Relaxed structures: amorphous Hf60Lu40 oxynitride with 50% N

A learned potential made each cell by melting and quenching, and DFT then relaxed it at 0 K.

A cell of the glass, with its volume free (Hf25Lu16N30O29), relaxed in r2SCAN+rVV10:
100
Lattice="11.0626 0 0 0 11.0626 0 0 0 11.0626" pbc="T T T"
N 9.502 1.595 0.007
O 3.347 8.444 0.007
Lu 7.269 8.696 0.018
Hf 5.654 0.38 0.139
Hf 4.854 3.404 0.342
O 6.72 2.12 0.709
O 0.525 4.104 0.803
Lu 10.449 5.976 0.784
Hf 11.016 2.201 1.244
O 8.92 7.518 1.264
Hf 2.59 9.704 1.391
O 7.036 10.396 1.433
N 3.103 5.965 1.475
N 0.867 8.241 1.482
N 4.321 10.835 1.509
O 3.42 2.807 1.583
O 5.887 4.725 1.618
Hf 10.209 9.21 1.668
Lu 8.307 1.049 1.879
N 6.199 7.797 1.865
O 10.382 0.151 2.011
O 8.856 3.25 2.461
Hf 4.792 6.381 2.557
Lu 2.061 4.144 2.683
Hf 1.863 7.102 2.809
Hf 5.539 9.556 2.792
N 3.668 8.429 2.917
Hf 7.809 7.304 3.049
Lu 3.886 1.347 3.144
N 0.35 5.693 3.135
O 2.072 10.955 3.103
N 0.435 2.645 3.18
Hf 7.107 4.021 3.299
O 9.467 8.585 3.451
O 7.823 0.275 3.775
N 5.63 2.742 3.791
O 6.377 5.862 3.893
O 3.518 5.4 3.994
O 8.837 5.816 4.213
Hf 10.144 3.768 4.325
Hf 0.879 1.047 4.536
N 6.929 8.567 4.472
N 4.865 10.837 4.521
Hf 2.9 9.374 4.723
Hf 10.666 6.864 4.818
N 1.37 7.978 4.774
N 2.844 2.442 4.854
Hf 6.755 1.446 5.028
Hf 8.697 9.853 4.993
N 8.146 3.019 5.106
Hf 4.271 4.034 5.231
N 10.393 10.894 5.293
N 10.954 2.509 5.769
N 1.918 10.772 5.923
O 9.659 8.29 6.049
Hf 5.751 9.517 5.956
N 0.21 5.391 6.066
Lu 7.122 6.668 6.064
N 3.991 8.405 6.146
O 5.866 4.916 6.356
N 7.533 10.967 6.409
Lu 3.543 0.974 6.467
Lu 2.569 6.802 6.696
Hf 0.332 9.63 6.659
O 5.585 2.223 6.767
Hf 1.272 3.645 6.796
N 3.138 4.637 6.799
Lu 9.607 1.205 6.907
Lu 7.501 3.771 7.158
O 6.349 8.127 7.385
O 4.9 10.644 7.447
N 8.458 5.765 7.71
O 0.723 7.778 7.662
O 2.536 2.215 8.056
Hf 10.545 5.951 8.054
N 10.775 10.873 8.205
Lu 6.494 0.656 8.268
Lu 4.468 3.654 8.328
O 8.214 2.086 8.38
N 0.203 4.115 8.46
Hf 4.706 8.759 8.626
O 2.907 9.862 8.747
N 3.281 7.136 8.781
N 6.466 4.137 9.268
Hf 7.345 5.878 9.483
Lu 2.713 0.694 9.606
Lu 1.579 8.319 9.662
N 6.129 10.101 9.79
N 4.707 1.725 9.94
Lu 1.573 3.837 10.05
O 0.172 6.552 9.97
N 5.901 7.227 10.036
Hf 10.587 0.071 10.176
N 3.675 4.472 10.17
Lu 8.145 3.068 10.354
Hf 4.031 6.523 10.54
O 1.147 1.759 10.717
O 8.711 5.132 10.773
O 9.454 9.609 10.846
O 1.299 10.315 10.873

A cell of the glass, with its volume free (Hf24Lu17N29O30), relaxed in r2SCAN+rVV10:
100
Lattice="11.1766 0 0 0 11.1766 0 0 0 11.1766" pbc="T T T"
Lu 3.143 1.486 0.154
N 2.465 5.754 0.38
O 8.416 5.228 0.496
O 1.514 2.766 1.032
Hf 4.163 6.924 0.953
N 9.971 2.897 1.144
Hf 0.943 7.24 1.127
Hf 7.354 6.898 1.307
O 4.192 10.854 1.347
Lu 9.331 9.676 1.494
Lu 6.168 0.735 2.042
N 4.259 2.518 2.155
Lu 2.531 4.311 2.235
N 5.553 8.004 2.164
O 10.854 0.029 2.289
Hf 8.545 4.035 2.269
O 2.573 8.016 2.262
Hf 0.104 1.946 2.391
O 10.93 8.353 2.464
N 6.832 5.317 2.601
N 7.221 2.523 2.93
N 8.372 7.973 2.892
N 7.934 10.884 2.943
O 0.898 5.766 2.97
Lu 4.009 9.489 3.04
N 4.138 5.547 3.052
Hf 5.536 3.754 3.304
O 9.539 5.252 3.48
Hf 3.384 1.457 3.638
O 2.362 10.828 3.68
Hf 5.669 6.631 3.786
O 5.031 0.073 3.868
N 9.998 2.562 3.873
N 1.774 2.806 3.921
Hf 9.972 7.114 3.915
Lu 0.45 9.95 3.9
Hf 8.469 1.344 4.125
Lu 2.206 6.917 4.274
Hf 8.061 9.425 4.426
Lu 11.114 4.227 4.663
N 4.57 2.603 5.01
O 4.312 7.782 5.038
N 0.423 8.004 5.142
N 9.768 10.272 5.177
N 6.203 5.144 5.377
N 2.212 5.347 5.744
N 8.742 7.704 5.691
O 7.431 1.823 5.821
Lu 5.513 0.571 5.895
Hf 2.65 3.292 5.895
O 6.732 9.934 5.874
O 9.922 5.332 6.225
Hf 5.908 3.454 6.541
O 0.539 3.449 6.603
Lu 4.192 6.107 6.637
Hf 10.27 8.722 6.581
Hf 8.013 5.961 6.718
O 4.201 10.292 6.903
N 2.416 1.68 7.107
Hf 5.622 8.91 7.113
O 4.225 4.144 7.425
Lu 0.768 5.523 7.413
Lu 8.924 2.094 7.535
N 6.093 6.967 7.496
O 5.397 1.753 7.683
O 7.524 3.983 7.74
O 10.626 0.879 7.931
Hf 2.986 0.152 8.243
O 0.092 7.393 8.215
O 1.688 9.786 8.246
Hf 0.838 2.278 8.306
O 2.923 6.448 8.324
O 9.571 9.332 8.557
N 7.805 0.917 8.831
N 8.524 6.329 8.768
N 6.198 9.28 9.035
O 1.442 4.164 9.126
N 9.842 3.264 9.418
Lu 2.06 8.069 9.366
Hf 6.769 7.291 9.457
Lu 0.097 10.634 9.534
Hf 5.903 1.612 9.616
Hf 7.98 10.257 9.617
Hf 8.244 4.467 9.747
Lu 3.477 4.753 9.673
N 4.291 0.233 9.811
N 1.588 1.034 9.775
Hf 9.99 7.543 9.876
O 4.315 2.903 10.272
O 7.093 3.015 10.572
O 3.701 8.429 10.777
N 0.442 8.613 10.815
Lu 8.815 1.711 10.903
N 5.722 6.315 10.893
N 8.229 8.252 10.926
Hf 5.077 9.981 10.859
O 9.579 10.903 10.873
Lu 0.175 4.062 10.963
O 10.796 6.117 11.145
N 6.751 0.094 11.166

A cell of the glass, with its volume free (Hf25Lu16N30O29), relaxed in r2SCAN+rVV10:
100
Lattice="11.013 0 0 0 11.013 0 0 0 11.013" pbc="T T T"
Hf 8.991 4.353 0.053
Lu 3.938 4.994 0.08
Lu 10.622 10.42 0.061
N 5.68 0.686 0.251
Hf 1.586 2.466 0.811
O 10.686 3.407 0.79
Hf 5.631 7.812 0.756
Lu 2.094 8.031 0.75
O 1.64 10.133 0.945
N 7.909 2.648 0.959
O 9.192 9.385 1.144
Hf 9.256 7.362 1.338
Lu 3.984 0.041 1.382
Lu 7.236 10.548 1.389
O 0.006 0.98 1.471
N 2.331 4.207 1.504
N 0.268 7.218 1.633
O 5.193 4.563 1.791
O 3.821 7.047 1.777
O 7.171 7.106 1.84
O 9.151 5.271 1.851
Lu 0.433 5.053 2.186
N 2.467 1.386 2.441
N 5.383 9.293 2.4
Lu 9.578 2.257 2.542
Lu 6.265 2.916 2.572
Hf 1.211 10.933 2.952
N 5.152 1.128 3.101
Lu 3.558 5.207 3.059
N 2.085 8.96 3.224
O 9.335 7.427 3.549
N 7.894 10.439 3.502
Lu 7.282 8.232 3.617
Hf 3.947 8.315 3.623
O 10.501 3.825 3.693
Hf 0.519 7.712 3.782
N 7.909 3.002 3.98
Lu 8.466 5.149 3.958
O 10.573 0.656 4.096
N 1.435 5.961 4.064
Hf 3.411 1.837 4.231
O 4.194 3.76 4.489
Hf 6.095 10.961 4.458
O 4.206 6.585 4.724
O 7.035 6.548 4.949
N 2.249 0.154 4.995
Hf 9.279 10.273 5.087
O 1.785 2.789 5.172
N 4.937 9.274 5.268
Lu 0.522 4.495 5.522
N 10.769 8.785 5.577
O 4.691 1.073 5.712
O 7.761 8.881 5.743
Hf 8.618 2.258 5.774
O 9.501 5.353 5.834
Hf 0.779 1.227 6.018
N 7.36 0.605 6.081
Hf 3.778 4.955 6.145
Lu 9.12 7.367 6.374
Hf 5.98 7.727 6.371
Hf 3.548 10.407 6.457
N 9.913 0.422 6.692
N 10.327 3.052 6.86
N 7.422 3.289 7.017
Hf 5.993 1.699 7.193
O 4.715 3.517 7.246
N 2.14 4.71 7.268
O 4.693 6.366 7.33
Hf 0.468 8.716 7.632
Hf 8.882 4.546 7.699
N 7.632 6.322 7.747
N 2.599 8.988 7.673
O 0.088 6.778 7.781
N 1.568 1.062 7.908
Hf 8.621 10.861 8.123
N 4.244 0.426 8.247
N 5.94 8.741 8.161
N 9.195 8.885 8.31
Lu 5.986 4.963 8.538
Lu 3.179 2.549 8.579
Lu 10.935 2.26 8.812
N 6.956 0.922 8.878
Hf 1.163 5.38 8.89
Hf 3.939 7.649 8.962
Hf 7.68 7.807 9.237
O 10.235 4.432 9.314
Hf 2.51 10.584 9.374
O 0.764 9.52 9.519
Hf 5.636 10.348 9.539
O 9.712 0.707 9.621
O 7.666 4.001 9.553
O 1.633 3.475 9.801
O 4.904 3.418 9.906
N 2.462 6.523 9.956
N 5.389 6.502 10.115
Hf 6.579 2.261 10.409
N 3.894 9.241 10.406
O 2.724 1.229 10.594
O 8.783 6.512 10.56
N 6.883 9.086 10.754

A cell of the glass, with its volume free (Hf24Lu17N29O30), relaxed in r2SCAN+rVV10:
100
Lattice="11.2026 0 0 0 11.2026 0 0 0 11.2026" pbc="T T T"
O 5.139 5.068 0.004
N 1.135 0.428 0.169
N 2.02 7.838 0.224
O 6.867 8.034 0.247
O 7.857 5.489 0.351
O 8.591 2.652 0.467
N 2.037 4.324 0.514
Lu 6.692 3.636 0.598
O 10.661 6.362 0.685
Lu 3.315 0.607 1.016
O 4.416 2.618 1.158
Lu 6.23 9.803 1.327
N 0.087 2.631 1.761
O 11.026 9.625 1.829
Lu 8.928 6.73 2.018
Hf 0.548 0.543 2.193
N 9.467 0.602 2.212
O 2.457 10.15 2.235
Hf 9.36 2.704 2.334
O 4.962 0.182 2.485
Lu 1.303 8.147 2.506
O 8.002 8.96 2.461
Lu 1.935 3.835 2.639
O 6.951 3.353 2.709
O 2.28 1.585 2.828
O 5.223 8.668 2.926
Hf 5.3 2.137 3.08
N 9.677 4.849 3.253
Hf 9.514 9.99 3.262
O 7.207 6.334 3.355
O 10.402 7.876 3.57
Hf 3.842 9.893 3.747
O 1.438 5.82 3.78
N 3.873 3.375 3.927
Hf 7.928 4.781 4.285
N 0.071 11.115 4.305
Lu 6.695 8.21 4.409
O 8.929 2.658 4.49
O 0.917 3.257 4.543
N 2.269 8.675 4.472
N 5.987 1.461 4.831
Hf 11.013 5.028 4.934
Hf 2.554 1.946 4.975
N 3.127 0.058 5.11
N 8.606 9.431 5.164
Lu 10.754 1.782 5.418
Hf 2.309 6.867 5.459
Hf 9.956 7.863 5.512
O 5.328 9.663 5.518
Hf 4.695 3.98 5.658
Hf 1.32 10.33 5.652
N 8.945 6.023 5.757
Hf 7.497 2.057 5.91
N 6.819 4.024 6.134
N 0.446 6.674 6.211
N 3.288 5.254 6.372
N 5.959 7.011 6.446
Lu 4.819 0.507 6.487
N 3.714 2.564 6.662
O 11.06 3.788 6.693
N 1.184 1.065 6.821
N 10.919 9.313 6.806
O 9.294 1.417 6.884
Lu 9.052 10.483 7.056
Hf 7.464 5.854 7.238
N 2.818 7.872 7.377
Hf 5.586 8.871 7.409
N 6.659 1.222 7.7
Lu 2.028 3.745 7.729
Hf 0.847 8.027 7.902
O 7.411 9.48 7.949
Hf 4.093 6.317 7.968
Hf 10.053 3.094 8.325
N 4.551 10.469 8.318
Lu 6.475 3.252 8.439
O 5.769 5.232 8.585
N 8.384 4.16 8.663
Hf 1.274 0.674 8.879
O 1.493 9.798 9.042
O 7.955 6.879 9.057
O 2.898 5.198 9.243
N 5.073 7.751 9.215
O 11.18 7.078 9.4
Hf 5.823 0.394 9.544
N 10.698 1.509 9.482
N 2.412 2.32 9.631
N 11.188 4.262 9.635
Lu 3.507 9.11 9.811
Lu 8.02 9.003 9.899
O 9.856 9.895 10.05
O 5.59 2.389 10.142
Lu 9.466 5.613 10.06
Hf 6.258 6.487 10.352
Hf 3.655 3.709 10.695
Hf 1.207 6.077 10.821
N 7.29 10.895 10.759
Hf 0.67 2.768 10.935
Lu 0.489 9.461 10.977
Lu 9.249 0.619 11.077
O 4.556 10.521 11.059

A cell of the glass, with its volume free (Hf25Lu16N30O29), relaxed in r2SCAN+rVV10:
100
Lattice="11.1703 0 0 0 11.1703 0 0 0 11.1703" pbc="T T T"
N 7.441 3.728 0.009
N 9.935 5.963 0.189
Hf 6.234 8.09 0.236
O 2.722 0.463 0.312
Lu 5.452 4.881 0.325
Lu 9.487 8.12 0.335
N 0.162 3.376 0.467
Hf 0.879 10.569 0.853
O 8.269 1.054 1.062
N 4.515 7.24 1.195
N 5.678 10.286 1.203
Hf 4.52 0.783 1.276
Hf 10.302 1.826 1.33
N 1.514 5.863 1.422
O 2.311 9.204 1.387
Hf 7.719 10.293 1.642
O 3.761 4.259 1.656
O 5.815 2.225 1.815
N 7.799 8.145 1.816
O 10.309 9.668 1.764
Lu 1.767 3.341 2.036
N 0.741 1.04 2.199
Lu 7.763 3.7 2.305
O 6.256 5.262 2.444
Hf 3.262 6.132 2.451
Hf 10.881 5.821 2.588
Lu 4.185 9.156 2.707
O 8.925 5.407 2.989
O 3.746 0.066 3.076
O 9.355 2.435 3.15
Hf 7.393 6.781 3.35
Lu 4.932 3.581 3.474
N 0.557 4.315 3.634
N 8.193 10.493 3.625
O 11.064 7.464 3.668
Hf 9.946 9.326 3.73
O 2.964 2.576 3.799
O 3.018 7.712 3.842
O 5.782 8.09 3.758
Lu 1.864 0.637 4.006
N 6.911 3.27 4.362
N 3.772 5.245 4.368
Lu 7.838 1.282 4.529
O 8.635 8.022 4.722
Hf 10.329 3.262 4.765
N 0.319 10.097 4.804
Lu 1.376 8.137 5.118
Lu 6.853 9.381 5.198
Hf 4.71 6.93 5.295
Hf 2.404 3.9 5.393
N 6.677 6.321 5.456
O 6.321 0.283 5.567
O 0.78 2.387 5.606
N 4.495 9.211 5.811
O 2.462 0.308 6.038
O 9.35 1.628 5.955
Hf 7.296 4.421 5.982
N 9.349 4.564 5.995
Hf 4.415 0.033 6.112
O 1.498 5.427 6.381
Lu 0.395 0.371 6.736
Lu 8.621 7.233 6.806
N 3.613 3.442 6.99
O 1.855 8.452 7.164
N 4.296 6.863 7.312
O 7.418 8.948 7.28
N 6.781 3.132 7.541
Lu 10.87 4.977 7.564
Hf 3.796 8.814 7.793
Hf 8.643 2.258 7.865
O 10.618 9.91 7.964
O 7.641 5.815 8.12
N 4.6 10.908 8.066
Lu 2.839 5.317 8.177
N 10.349 6.948 8.176
O 10.372 1.212 8.336
Hf 4.989 3.038 8.429
O 1.737 1.332 8.697
Hf 5.833 6.496 8.721
Hf 0.515 8.339 8.681
Lu 6.62 10.124 8.863
N 9.64 3.658 9.001
N 1.191 4.234 9.131
N 7.881 0.842 9.198
N 4.743 4.856 9.36
O 2.534 9.634 9.424
Hf 3.225 0.415 9.49
Hf 0.237 2.496 9.63
N 5.133 8.405 9.568
Hf 9.67 10.79 9.575
O 1.79 6.886 9.708
Hf 8.501 5.107 10.062
N 4.936 1.644 10.268
O 11.116 9.196 10.492
N 6.874 6.387 10.604
N 8.078 9.542 10.568
Hf 6.989 1.803 10.816
Hf 0.626 5.366 10.785
N 10.8 0.687 10.874
Lu 3.056 8.102 10.905

A cell of the glass, with its volume free (Hf24Lu17N29O30), relaxed in r2SCAN+rVV10:
100
Lattice="11.1885 0 0 0 11.1885 0 0 0 11.1885" pbc="T T T"
N 0.14 5.886 0.064
O 4.306 8.264 0.196
Hf 9.447 2.592 0.333
N 5.202 4.958 0.33
Lu 8.079 9.125 0.356
Lu 6.401 0.929 0.633
O 1.659 0.369 0.881
Lu 2.937 9.806 0.882
O 10.213 0.644 1.242
N 9.821 7.963 1.214
Hf 9.726 5.664 1.343
O 7.664 6.03 1.423
N 7.977 2.07 1.634
O 10.75 3.696 1.742
Hf 3.99 3.94 1.705
N 2.824 5.823 1.728
N 7.32 10.508 1.897
O 5.121 2.145 1.996
Lu 0.752 1.859 2.139
O 4.151 10.773 2.458
O 5.207 7.555 2.83
Hf 8.872 0.453 2.851
N 1.597 8.589 3.037
N 2.521 2.976 3.084
N 10.577 6.22 3.112
Hf 10.708 8.26 3.065
Lu 5.773 9.602 3.082
Lu 1.087 4.821 3.226
Hf 6.686 6.161 3.19
Lu 6.848 2.994 3.296
N 5.362 4.695 3.281
Hf 3.192 7.205 3.287
Hf 3.79 1.379 3.49
O 8.183 4.644 3.742
O 9.394 9.793 3.749
O 10.675 1.311 3.764
O 8.093 1.568 4.475
O 2.572 5.795 4.535
O 2.567 0.443 4.792
Hf 9.459 5.823 4.832
N 7.559 6.997 4.941
O 3.76 8.575 4.944
N 4.911 2.223 4.975
Lu 1.94 9.692 5.022
N 6.495 10.035 5.049
N 10.956 4.328 5.068
Lu 4.205 4.387 5.067
O 10.227 7.819 5.148
Hf 10.286 2.445 5.417
Hf 8.287 9.029 5.469
Lu 6.475 0.872 5.786
O 5.144 5.774 6.411
Hf 5.025 9.198 6.423
N 0.747 2.251 6.532
Lu 2.939 1.758 6.613
O 2.957 4.076 6.844
Hf 1.013 4.528 6.75
O 9.14 5.85 6.889
Hf 6.983 6.392 6.927
O 4.58 11.117 6.914
O 1.293 9.521 7.049
O 1.295 6.504 7.078
N 9.197 9.776 7.094
O 9.245 2.853 7.202
Lu 10.829 8.144 7.209
N 6.636 8.284 7.373
Lu 3.421 6.455 7.701
N 7.177 1.037 7.787
N 3.821 8.557 8.062
Lu 10.988 2.075 8.484
O 7.403 4.891 8.565
N 3.605 2.058 8.655
Hf 7.84 2.671 8.719
N 0.227 4.259 8.669
Hf 8.382 10.759 8.734
Hf 2.333 9.824 8.842
Lu 5.26 0.612 8.878
Hf 9.644 5.359 8.851
N 10.028 7.268 9.043
N 1.093 0.386 9.129
O 5.14 6.223 9.286
Lu 5.581 8.527 9.505
Lu 4.429 3.828 9.559
O 2.688 5.533 9.633
N 9.161 1.413 9.735
O 6.14 2.438 9.983
N 6.787 10.386 10.027
O 9.677 9.819 10.239
N 3.708 10.851 10.223
Hf 2.548 1.402 10.267
Hf 1.195 4.367 10.511
O 7.197 7.506 10.495
N 1.293 9.192 10.515
Hf 6.928 5.58 10.626
N 8.812 4.391 10.687
Hf 10.97 7.808 10.702
O 0.386 2.383 10.778
Hf 0.022 11.01 10.773
N 2.969 3.256 11.179
Hf 3.779 6.395 11.164
